Relaxed surfaces of Cs2Y2OF6 (Immm)

Miller indices refer to the conventional cell with roughly a = 4.4 Å, b = 8.8 Å, c = 22.2 Å. A slab's termination, or an adsorbate's site, needn't be the most stable one. Unless it was free, the lattice is the bulk crystal's, which may come from another functional.

A (001) slab (4 Cs, 12 F, 2 O and 4 Y atoms), relaxed in r2SCAN:
22
Lattice="4.5068 0 0 0 8.9456 0 0 0 26.9717" pbc="T T F"
Cs 2.253 0 8.636
F 0 1.783 9.238
F 0 7.163 9.238
F 0 4.473 11.235
Y 0 2.249 11.34
F 2.253 2.197 11.273
Y 0 6.697 11.34
F 2.253 6.749 11.273
F 0 0 11.438
Cs 2.253 0 13.486
O 0 2.28 13.486
Cs 2.253 4.473 13.486
O 0 6.666 13.486
F 0 0 15.533
Y 0 2.249 15.631
Y 0 6.697 15.631
F 2.253 2.197 15.699
F 0 4.473 15.737
F 2.253 6.749 15.699
F 0 1.783 17.733
F 0 7.163 17.733
Cs 2.253 0 18.335

A (001) slab (8 Cs, 24 F, 4 O and 8 Y atoms), relaxed in r2SCAN with the first 26 atoms held:
44
Lattice="4.5068 0 0 0 8.9456 0 0 0 38.3885" pbc="T T F"
Cs 2.253 0 13.486
O 0 2.285 13.486
Cs 2.253 4.473 13.486
O 0 6.661 13.486
F 0 0 15.592
Y 0 2.238 15.628
Y 0 6.707 15.628
F 2.253 2.224 15.673
F 2.253 6.722 15.673
F 0 4.473 15.79
F 0 1.997 17.766
F 0 6.949 17.766
Cs 2.253 0 18.782
Cs 0 4.473 19.607
F 2.253 2.476 20.622
F 2.253 6.47 20.622
F 2.253 0 22.598
F 0 2.249 22.715
F 0 6.697 22.715
Y 2.253 2.234 22.76
F 2.253 4.473 22.797
Y 2.253 6.711 22.76
Cs 0 0 24.903
O 2.253 2.188 24.903
Cs 0 4.473 24.903
O 2.253 6.758 24.903
Cs 2.253 0 8.631
F 0 1.779 9.238
F 0 7.166 9.238
F 0 4.473 11.229
F 2.253 2.194 11.271
Y 0 2.251 11.339
Y 0 6.695 11.339
F 2.253 6.752 11.271
F 0 0 11.445
F 2.253 4.473 26.944
Y 2.253 2.222 27.049
Y 2.253 6.723 27.049
F 0 2.279 27.118
F 0 6.666 27.118
F 2.253 0 27.16
F 2.253 2.693 29.151
F 2.253 6.252 29.151
Cs 0 4.473 29.757
